Relaxed structures from a DFT study of rutile TiO2 with 2 Al for Ti and 1 O vacancy in 16 formula units; lowest arrangement found, (110) film at +2% biaxial strain

They can include metastable forms, forms that only their symmetry keeps from distorting, and reference structures, such as a clean host or a free molecule. Many lattices were held, and may come from another functional. Learned potentials proposed many of the starting structures, and made any amorphous part.

A crystal, started in the rutile structure (Al2Ti14O31), relaxed in PBEsol while clamped as a (110) film:
{"group": "Cm", "cell": {"a": 11.966, "b": 13.084, "c": 8.811, "beta": 132.76}, "sites": [["Al", "2a", 0.1247, 0, 0.4883], ["Al", "2a", 0.3669, 0, 0.4885], ["O", "2a", 0.0906, 0.5, 0.7036], ["O", "2a", 0.1173, 0, 0.704], ["O", "2a", 0.1508, 0, 0.2977], ["O", "2a", 0.337, 0.5, 0.6697], ["O", "2a", 0.3392, 0, 0.6746], ["O", "2a", 0.4061, 0, 0.3142], ["O", "2a", 0.4115, 0.5, 0.3133], ["O", "4b", 0.0966, 0.2476, 0.1906], ["O", "4b", 0.1244, 0.0965, 0.9937], ["O", "4b", 0.125, 0.351, 0.4956], ["O", "4b", 0.1258, 0.1502, 0.4951], ["O", "4b", 0.1266, 0.4046, 0.0107], ["O", "4b", 0.1523, 0.2501, 0.8018], ["O", "4b", 0.3465, 0.2502, 0.1904], ["O", "4b", 0.3721, 0.4035, 0.9934], ["O", "4b", 0.3735, 0.1514, 0.495], ["O", "4b", 0.376, 0.3518, 0.4941], ["O", "4b", 0.3864, 0.0956, 0.0105], ["O", "4b", 0.4025, 0.2497, 0.802], ["Ti", "2a", 0.0085, 0, 0.015], ["Ti", "2a", 0.1304, 0.5, 0.5443], ["Ti", "2a", 0.2553, 0.5, 0.0277], ["Ti", "2a", 0.2741, 0, 0.0272], ["Ti", "2a", 0.4184, 0.5, 0.5452], ["Ti", "2a", 0.475, 0, 0.948], ["Ti", "4b", 0.1188, 0.2438, 0.997], ["Ti", "4b", 0.2351, 0.2462, 0.4958], ["Ti", "4b", 0.369, 0.2562, 0.9967], ["Ti", "4b", 0.4849, 0.2491, 0.4959]]}

A crystal, started in the rutile structure (Al2Ti14O31), relaxed in r2SCAN+rVV10 while clamped as a (110) film:
{"group": "Cm", "cell": {"a": 11.998, "b": 13.054, "c": 8.809, "beta": 132.91}, "sites": [["Al", "2a", 0.125, 0, 0.4887], ["Al", "2a", 0.3665, 0, 0.4888], ["O", "2a", 0.0896, 0.5, 0.7028], ["O", "2a", 0.1169, 0, 0.7034], ["O", "2a", 0.1507, 0, 0.2982], ["O", "2a", 0.3373, 0.5, 0.6711], ["O", "2a", 0.339, 0, 0.6747], ["O", "2a", 0.4043, 0, 0.314], ["O", "2a", 0.4124, 0.5, 0.3133], ["O", "4b", 0.096, 0.247, 0.1904], ["O", "4b", 0.1237, 0.3509, 0.4948], ["O", "4b", 0.1239, 0.0966, 0.9931], ["O", "4b", 0.1254, 0.15, 0.4953], ["O", "4b", 0.1268, 0.4043, 0.0117], ["O", "4b", 0.1517, 0.2501, 0.8019], ["O", "4b", 0.3459, 0.25, 0.1902], ["O", "4b", 0.3715, 0.4034, 0.993], ["O", "4b", 0.3728, 0.1512, 0.4951], ["O", "4b", 0.3753, 0.3517, 0.4939], ["O", "4b", 0.3869, 0.0957, 0.0116], ["O", "4b", 0.4019, 0.2494, 0.8021], ["Ti", "2a", 0.0084, 0, 0.0147], ["Ti", "2a", 0.1301, 0.5, 0.5441], ["Ti", "2a", 0.2564, 0.5, 0.0276], ["Ti", "2a", 0.2731, 0, 0.0272], ["Ti", "2a", 0.4179, 0.5, 0.5448], ["Ti", "2a", 0.4753, 0, 0.9486], ["Ti", "4b", 0.1217, 0.2447, 0.9972], ["Ti", "4b", 0.2359, 0.2453, 0.4957], ["Ti", "4b", 0.3719, 0.2554, 0.9965], ["Ti", "4b", 0.4857, 0.2488, 0.4956]]}

A crystal, started in the rutile structure (Al2Ti14O31), relaxed in LDA while clamped as a (110) film:
{"group": "Cm", "cell": {"a": 11.882, "b": 12.966, "c": 8.735, "beta": 132.84}, "sites": [["Al", "2a", 0.1243, 0, 0.4884], ["Al", "2a", 0.3661, 0, 0.4884], ["O", "2a", 0.0895, 0.5, 0.7041], ["O", "2a", 0.1177, 0, 0.7046], ["O", "2a", 0.1498, 0, 0.297], ["O", "2a", 0.3376, 0.5, 0.6722], ["O", "2a", 0.3389, 0, 0.6753], ["O", "2a", 0.4056, 0, 0.3142], ["O", "2a", 0.4109, 0.5, 0.3134], ["O", "4b", 0.0962, 0.2476, 0.1906], ["O", "4b", 0.1243, 0.3511, 0.4956], ["O", "4b", 0.1245, 0.0966, 0.9934], ["O", "4b", 0.1249, 0.1504, 0.4951], ["O", "4b", 0.1264, 0.4039, 0.0107], ["O", "4b", 0.1519, 0.25, 0.8017], ["O", "4b", 0.3464, 0.2501, 0.1906], ["O", "4b", 0.3712, 0.4033, 0.993], ["O", "4b", 0.3728, 0.1515, 0.495], ["O", "4b", 0.375, 0.3518, 0.4942], ["O", "4b", 0.3865, 0.0961, 0.0108], ["O", "4b", 0.4021, 0.2497, 0.8019], ["Ti", "2a", 0.0066, 0, 0.0122], ["Ti", "2a", 0.1298, 0.5, 0.5444], ["Ti", "2a", 0.2564, 0.5, 0.0262], ["Ti", "2a", 0.271, 0, 0.0259], ["Ti", "2a", 0.4179, 0.5, 0.5452], ["Ti", "2a", 0.4757, 0, 0.9498], ["Ti", "4b", 0.122, 0.2455, 0.9971], ["Ti", "4b", 0.2366, 0.246, 0.4959], ["Ti", "4b", 0.3723, 0.2543, 0.9969], ["Ti", "4b", 0.4864, 0.2492, 0.4959]]}
